Relaxed structures: I-42m Cu2ZnSiTe4(001) on Pm-3m BaSnO3(100)

1 cell of Cu2ZnSiTe4(001) on 2 of BaSnO3(100), with [100] along [011]; the film is strained by −2.0% and −2.0% in the plane and +2.5% along its normal. The learned potential PET-MAD placed the film on the substrate, for up to three pairs of terminations. DFT then relaxed up to 6 Å on each side of the interface, with the rest of the substrate held and the rest of the film rigid, and the same atoms of each slab alone.

The interface (10 Ba, 8 Cu, 30 O, 4 Si, 10 Sn, 16 Te and 4 Zn atoms), relaxed in r2SCAN+rVV10:
82
Lattice="4.1233 4.1233 0 -4.1233 4.1233 0 0 0 57.6" pbc="T T F"
O 2.059 2.06 7.167
O 2.059 6.183 7.167
Ba -4.122 4.122 7.291
Ba 0.001 4.122 7.291
O 0 2.06 9.228
O -2.061 4.122 9.228
O 2.062 4.122 9.228
Sn -2.063 6.183 9.206
O 0 6.183 9.228
Sn 2.061 6.183 9.206
O -2.063 2.062 11.277
O 2.061 2.062 11.277
Ba -0.003 4.12 11.306
Ba 4.121 4.12 11.306
Sn -2.062 2.062 13.34
O 0 2.062 13.34
Sn 2.062 2.062 13.34
O -2.062 4.123 13.34
O 2.062 4.123 13.34
O 0 6.185 13.34
Ba 0 0 15.402
O -2.062 2.062 15.402
O 2.062 2.062 15.402
Ba 0 4.123 15.402
Sn -2.062 2.062 17.463
O 0 2.062 17.463
Sn 2.062 2.062 17.463
O -2.062 4.123 17.463
O 2.062 4.123 17.463
O 0 6.185 17.463
Ba 0 0 19.525
O -2.062 2.062 19.525
O 2.062 2.062 19.525
Ba 0 4.123 19.525
Sn -2.062 2.065 21.584
O 0.002 2.059 21.593
O -2.058 4.123 21.551
O 2.061 4.122 21.625
Sn -2.058 6.181 21.58
O 0.001 6.185 21.568
O -2.085 2.139 23.64
O -2.033 6.106 23.642
Ba -4.107 4.122 23.67
Ba -0.009 4.124 23.673
O 0.007 2.046 25.602
O 2.07 4.128 25.566
Sn 2.065 2.12 25.66
Sn 2.071 6.133 25.674
O 0.002 6.176 25.697
O -2.056 4.077 25.826
Cu -2.154 4.63 27.682
Te -2.177 2.353 28.839
Te 1.824 2.646 28.89
Si -0.175 2.305 30.409
Zn -0.185 6.413 30.4
Te -0.163 0.3 31.972
Te -0.179 4.313 31.974
Cu -2.234 4.39 33.432
Cu 1.891 4.393 33.432
Te -2.285 2.329 34.904
Te 1.957 2.332 34.9
Zn -0.162 2.326 36.468
Si -0.165 6.451 36.466
Te -0.17 0.206 38.032
Te -0.172 4.449 38.03
Cu -2.232 4.393 39.502
Cu 1.889 4.39 39.502
Te -2.166 2.332 40.971
Te 1.838 2.329 40.974
Si -0.165 2.328 42.536
Zn -0.162 6.449 42.539
Te -0.172 0.326 44.1
Te -0.17 4.329 44.102
Cu -2.234 4.39 45.573
Cu 1.891 4.393 45.573
Te -2.268 2.312 47.045
Te 1.936 2.349 47.042
Si -0.167 6.451 48.59
Zn -0.165 2.327 48.679
Te 0.134 0.148 50.198
Te -0.474 4.505 50.198
Cu 1.891 4.39 50.375

The strained slab of I-42m Cu2ZnSiTe4(001) alone (8 Cu, 4 Si, 16 Te and 4 Zn atoms), relaxed in r2SCAN+rVV10:
32
Lattice="4.1233 4.1233 0 -4.1233 4.1233 0 0 0 35.84" pbc="T T F"
Cu -2.224 4.381 7.027
Te 1.803 2.62 7.221
Te 2.029 6.145 7.224
Si -0.145 2.325 8.846
Zn -0.146 6.447 8.758
Te -0.129 0.302 10.389
Te -0.165 4.346 10.39
Cu -2.21 4.381 11.851
Cu 1.915 4.385 11.851
Te -2.261 2.32 13.323
Te 1.981 2.323 13.319
Zn -0.139 2.317 14.888
Si -0.141 6.442 14.885
Te -0.149 4.44 16.449
Te -0.146 0.197 16.451
Cu -2.208 4.385 17.922
Cu 1.913 4.381 17.922
Te -2.142 2.323 19.39
Te 1.862 2.32 19.394
Si -0.141 2.319 20.956
Zn -0.138 6.441 20.958
Te -0.149 0.317 22.52
Te -0.146 4.32 22.522
Cu -2.21 4.381 23.993
Cu 1.915 4.385 23.992
Te -2.244 2.303 25.464
Te 1.96 2.34 25.462
Si -0.143 6.442 27.009
Zn -0.141 2.318 27.099
Te -3.966 4.262 28.617
Te -0.45 4.496 28.618
Cu 1.914 4.381 28.795

The interface (10 Ba, 8 Cu, 30 O, 4 Si, 10 Sn, 16 Te and 4 Zn atoms), relaxed in r2SCAN+rVV10:
82
Lattice="4.1233 4.1233 0 -4.1233 4.1233 0 0 0 57.6" pbc="T T F"
O -0.001 2.059 7.186
Sn 2.06 2.06 7.204
O -2.059 4.122 7.186
O 2.064 4.122 7.186
O -0.001 6.182 7.186
Sn 2.06 6.184 7.204
Ba -0.002 4.12 9.177
O -2.062 6.184 9.23
O 2.062 6.184 9.23
Ba -0.002 8.243 9.177
O 0.001 2.061 11.287
O -2.059 4.122 11.287
O 2.064 4.122 11.287
Sn -2.061 6.183 11.292
O 0.001 6.184 11.287
Sn 2.062 6.183 11.292
Ba 0 0 13.347
O -2.062 2.062 13.347
O 2.062 2.062 13.347
Ba 0 4.123 13.347
Sn -2.062 2.062 15.409
O 0 2.062 15.409
Sn 2.062 2.062 15.409
O -2.062 4.123 15.409
O 2.062 4.123 15.409
O 0 6.185 15.409
Ba 0 0 17.47
O -2.062 2.062 17.47
O 2.062 2.062 17.47
Ba 0 4.123 17.47
Sn -2.062 2.062 19.532
O 0 2.062 19.532
Sn 2.062 2.062 19.532
O -2.062 4.123 19.532
O 2.062 4.123 19.532
O 0 6.185 19.532
O -2.061 2.061 21.606
Ba -4.122 4.123 21.572
Ba 0.001 4.123 21.575
O -2.06 6.185 21.58
O -2.073 4.138 23.649
O 2.078 4.107 23.649
Sn -2.059 6.184 23.642
Sn -2.06 2.061 23.673
O 0.019 2.068 23.657
O -0.015 6.177 23.66
Ba -4.121 4.124 25.613
Ba 0.005 4.12 25.634
O -2.057 2.061 25.672
O 2.06 2.062 25.74
Cu -2.044 6.17 27.655
Te -1.927 3.967 28.861
Te 1.997 4.254 28.863
Zn -4.088 4.111 30.387
Si 0.035 4.114 30.455
Te 0.04 2.092 31.99
Te 0.032 6.133 31.992
Cu -2.026 2.053 33.449
Cu -2.027 6.173 33.449
Te -2.078 4.111 34.921
Te 2.164 4.114 34.917
Si -4.081 4.111 36.483
Zn 0.044 4.109 36.486
Te 0.037 1.988 38.049
Te 0.034 6.231 38.047
Cu -2.027 2.049 39.52
Cu -2.025 6.176 39.519
Te -1.959 4.114 40.988
Te 2.045 4.111 40.992
Zn -4.079 4.109 42.556
Si 0.042 4.111 42.553
Te 0.034 2.108 44.117
Te 0.037 6.112 44.12
Cu -2.026 2.053 45.59
Cu -2.027 6.173 45.59
Te -2.061 4.095 47.062
Te 2.143 4.131 47.059
Si -4.084 4.11 48.607
Zn 0.042 4.109 48.697
Te 0.341 1.93 50.215
Te -0.267 6.288 50.215
Cu -2.026 2.049 50.392
